Relaxed surfaces of Ca6ZrS8 (Fm-3m)

Miller indices refer to the conventional cell with roughly a = 11.4 Å. A slab's termination, or an adsorbate's site, needn't be the most stable one. Unless it was free, the lattice is the bulk crystal's, which may come from another functional.

A (100) slab (12 Ca, 16 S and 2 Zr atoms), relaxed in r2SCAN with the first 15 atoms held:
30
Lattice="7.9978 0 0 0 7.9978 0 0 0 23.73" pbc="T T F"
Ca 3.999 0 10.565
S 2.16 2.16 10.565
S 5.838 2.16 10.565
Ca 0 3.999 10.565
Zr 3.999 3.999 10.565
S 2.16 5.838 10.565
S 5.838 5.838 10.565
S 3.999 3.999 13.165
S 3.999 0 13.392
Ca 1.999 1.999 13.392
Ca 5.998 1.999 13.392
S 0 3.999 13.392
Ca 1.999 5.998 13.392
Ca 5.998 5.998 13.392
S 0 0 13.619
S 0 0 7.376
S 3.999 0 7.728
S 0 3.999 7.728
Ca 1.938 1.938 7.811
Ca 6.06 1.938 7.811
Ca 1.938 6.06 7.811
Ca 6.06 6.06 7.811
S 3.999 3.999 7.927
Zr 0 0 16.027
Ca 3.999 0 16.229
Ca 0 3.999 16.229
S 1.796 1.796 16.257
S 6.202 1.796 16.257
S 1.796 6.202 16.257
S 6.202 6.202 16.257

A (211) slab (30 Ca, 40 S and 5 Zr atoms), relaxed in r2SCAN:
75
Lattice="7.9978 0 0 0 19.5905 0 0 0 26.5638" pbc="T T F"
S 5.803 5.101 7.68
S 2.14 5.251 7.659
Ca 5.939 0.185 7.79
Ca 1.555 10.549 8.129
S 0.212 12.989 8.11
S 4.032 1.56 8.719
Ca 7.936 6.483 8.717
S 3.871 11.637 8.702
S 7.976 1.439 8.823
Zr 4.037 6.281 8.817
Ca 0.098 16.143 8.933
S 2.081 8.226 9.54
Ca 2.012 3.218 9.559
S 5.785 8.011 9.679
S 6.184 17.917 9.733
Ca 5.974 3.235 9.778
Ca 6.025 12.943 9.809
S 1.823 17.915 9.931
Ca 2.141 13.26 10.029
Ca 4.048 9.784 10.803
Zr 0.089 0.011 10.934
S 3.948 4.941 10.887
Ca 3.968 19.536 10.917
S 0.014 4.856 10.983
S 7.994 14.742 11.148
S 4.125 14.641 11.209
S 6.186 1.404 12.003
S 1.843 1.461 11.983
Ca 6.008 6.522 12.096
Ca 1.954 6.556 12.077
S 2.211 11.6 12.201
S 5.886 11.555 12.179
Ca 6.017 16.391 12.23
Ca 2.018 16.376 12.26
S 7.992 18.107 13.112
S 3.997 8.151 13.219
Ca 7.993 3.265 13.282
Ca 0.028 13.06 13.282
Zr 4.079 13.06 13.282
S 3.997 17.97 13.345
S 7.992 8.014 13.451
Ca 2.018 9.744 14.304
Ca 6.017 9.73 14.334
S 2.211 14.52 14.362
S 5.886 14.565 14.385
Ca 6.008 0.008 14.468
Ca 1.954 19.564 14.487
S 1.843 5.069 14.581
S 6.186 5.126 14.561
S 7.994 11.379 15.415
S 4.125 11.48 15.355
S 0.014 1.674 15.581
Zr 0.089 6.519 15.63
Ca 3.968 6.585 15.647
S 3.948 1.589 15.677
Ca 4.048 16.337 15.761
Ca 2.141 12.86 16.535
S 1.823 8.206 16.633
Ca 5.974 3.295 16.786
S 6.184 8.204 16.831
Ca 6.025 13.178 16.755
S 5.785 18.11 16.885
Ca 2.012 3.312 17.005
S 2.081 17.895 17.024
Ca 0.098 9.977 17.631
Zr 4.037 0.249 17.747
S 7.976 5.091 17.741
Ca 7.936 0.048 17.847
S 4.032 4.97 17.844
S 3.871 14.483 17.862
Ca 1.555 15.571 18.435
S 0.212 13.132 18.453
Ca 5.939 6.345 18.774
S 2.14 1.279 18.905
S 5.803 1.429 18.884

A (210) slab (30 Ca, 40 S and 5 Zr atoms), relaxed in r2SCAN with the first 30 atoms held:
75
Lattice="11.3106 0 0 -5.6553 12.6456 0 0 0 26.7056" pbc="T T F"
S 5.655 3.895 11.202
Ca 2.828 3.794 11.405
Ca 8.483 3.794 11.405
S -2.601 10.116 11.405
Zr 0 10.116 11.405
S 2.601 10.116 11.405
S 0 3.692 11.608
S 0 12.443 12.568
Ca 2.828 0 12.67
Ca 8.483 0 12.67
S -2.828 6.323 12.67
Ca 0 6.323 12.67
S 2.828 6.323 12.67
Ca 5.655 6.323 12.67
S 0 0.203 12.771
S 0 8.953 13.731
Zr 0 2.529 13.934
S 2.601 2.529 13.934
S 8.71 2.529 13.934
Ca -2.828 8.852 13.934
Ca 2.828 8.852 13.934
S 5.655 8.75 14.137
S 0 4.855 15.097
Ca 2.828 5.058 15.199
Ca 8.483 5.058 15.199
S -2.828 11.381 15.199
Ca 0 11.381 15.199
S 2.828 11.381 15.199
Ca 5.655 11.381 15.199
S 5.655 5.261 15.3
S 0 2.547 7.51
S 5.655 2.835 7.609
S -2.799 8.957 7.569
S 2.799 8.957 7.569
Ca 2.635 2.805 7.707
Ca 8.675 2.805 7.707
Ca 0 8.91 7.743
Ca 5.655 9.039 7.73
S 5.655 11.452 8.745
S 3.14 5.119 8.882
S 8.171 5.119 8.882
Zr 5.655 4.901 9.034
Ca -2.936 11.29 8.959
S 0 11.299 9.049
Ca 2.936 11.29 8.959
S 5.655 7.347 9.914
Ca 5.655 1.238 10.041
Ca 0 1.276 9.963
S 2.855 1.28 10.049
S 8.456 1.28 10.049
Ca -2.843 7.612 10.018
Ca 2.843 7.612 10.018
S 0 7.798 10.235
S 0 1.361 16.307
S -3.041 7.638 16.547
S 3.041 7.638 16.547
S 5.655 1.176 16.584
Ca 2.791 1.267 16.587
Ca 8.519 1.267 16.587
Zr 5.655 7.627 16.586
Ca 5.655 3.882 17.626
S 5.655 9.946 17.63
Ca 0 3.84 17.711
S 2.854 3.782 17.697
S 8.456 3.782 17.697
S 0 10.109 17.66
Ca -2.886 10.215 17.7
Ca 2.886 10.215 17.7
Zr 0 12.335 18.545
S 5.655 6.374 18.82
Ca -2.655 6.179 18.856
Ca 2.655 6.179 18.856
S -2.328 12.553 19.146
S 2.328 12.553 19.146
S 0 6.019 19.297

A (311) slab (18 Ca, 24 S and 3 Zr atoms), relaxed in r2SCAN with the first 19 atoms held:
45
Lattice="7.9978 0 0 -3.9989 13.2628 0 0 0 25.0454" pbc="T T F"
S 1.839 1.663 10.646
S 6.159 1.663 10.646
S 3.999 8.44 10.715
S 0 8.343 10.92
Ca 0 3.617 11.567
Ca -1.999 10.249 11.567
Ca 1.999 10.249 11.567
S 3.999 12.154 12.215
S 0 12.057 12.42
S 1.839 5.571 12.488
S 6.159 5.571 12.488
Ca 1.999 0.603 13.273
Ca 5.998 0.603 13.273
Zr 0 7.234 13.273
Ca 3.999 7.234 13.273
S 0 2.411 14.125
S -1.839 8.898 14.057
S 1.839 8.898 14.057
S 3.999 2.315 14.331
S 0 1.352 7.58
Ca 1.877 3.154 8.371
Ca 6.12 3.154 8.371
Ca 3.999 9.951 8.428
S 3.999 4.95 8.558
S 0 4.965 8.991
S -2.135 11.624 9.029
S 2.135 11.624 9.029
Zr 0 0.054 9.79
Ca 2.028 6.517 10.024
Ca 5.969 6.517 10.024
Ca 0 13.146 10.02
Ca 2.039 4.128 15.215
Ca 5.958 4.128 15.215
Ca 0 10.852 15.333
S 0 6.052 15.552
S 3.999 6.167 15.847
S -1.827 12.775 15.823
S 1.827 12.775 15.823
Zr 3.999 1.262 16.55
Ca -1.862 7.771 16.599
Ca 1.862 7.771 16.599
Ca 0 1.047 16.699
S 2.152 2.621 17.459
S 5.845 2.621 17.459
S 0 9.293 17.571
